Relaxed point defects in Zr2CN (R-3m)

Each is one defect in a periodic cell, named by the atoms that it adds and removes. Nearby atoms may have rearranged, and its site needn't be the most stable one. Unless it was free, the lattice is the bulk crystal's, which may come from another functional.

Po in place of one Zr atom (C16N16PoZr31), relaxed in r2SCAN:
64
Lattice="6.576 -3.7966 -5.3725 0 7.5933 -5.3725 6.576 3.7966 5.3725" pbc="T T T"
C 6.58 3.799 -10.736
N 6.58 0.007 -8.056
N 3.296 5.695 -8.056
N 9.864 5.695 -8.056
Zr 6.58 -1.901 -6.703
Zr 1.644 6.649 -6.703
Zr 11.516 6.649 -6.703
Po 6.58 3.799 -6.543
C 4.937 -0.943 -5.372
C 8.222 -0.943 -5.372
C 3.294 1.902 -5.374
C 1.652 4.748 -5.372
C 11.508 4.748 -5.372
C 3.294 7.592 -5.372
C 9.866 7.592 -5.372
C 6.58 1.868 -5.348
C 4.908 4.764 -5.348
C 8.252 4.764 -5.348
Zr 6.58 -0.005 -4.049
Zr 4.9 2.829 -4.001
Zr 8.26 2.829 -4.001
Zr 3.286 5.701 -4.049
Zr 6.58 5.739 -4.001
Zr 9.874 5.701 -4.049
N 6.58 -1.798 -2.735
N 1.645 0.949 -2.686
N 4.936 0.956 -2.69
N 8.223 0.956 -2.69
N 3.296 3.797 -2.69
N 6.58 3.799 -2.695
N 9.864 3.797 -2.69
N 1.733 6.597 -2.735
N 4.939 6.644 -2.69
N 8.22 6.644 -2.69
N 11.427 6.597 -2.735
Zr 4.921 -0.902 -1.344
Zr 8.238 -0.902 -1.344
Zr 3.286 1.897 -1.325
Zr 6.58 1.91 -1.321
Zr 9.874 1.897 -1.325
Zr 1.68 4.713 -1.344
Zr 4.944 4.743 -1.321
Zr 8.216 4.743 -1.321
Zr 11.48 4.713 -1.344
Zr 3.338 7.585 -1.344
Zr 6.58 7.603 -1.325
Zr 9.821 7.585 -1.344
C 6.58 0 -0.001
C 4.937 2.85 0.002
C 8.223 2.85 0.002
C 3.29 5.698 -0.001
C 6.58 5.696 0.002
Zr 1.654 0.955 1.317
Zr 4.935 0.962 1.328
Zr 8.225 0.962 1.328
Zr 11.505 0.955 1.317
Zr 3.301 3.792 1.328
Zr 6.58 3.799 1.336
Zr 9.859 3.792 1.328
Zr 4.946 6.642 1.328
Zr 8.214 6.642 1.328
Zr 6.58 9.486 1.317
N 6.58 1.904 2.686
N 4.939 4.746 2.686
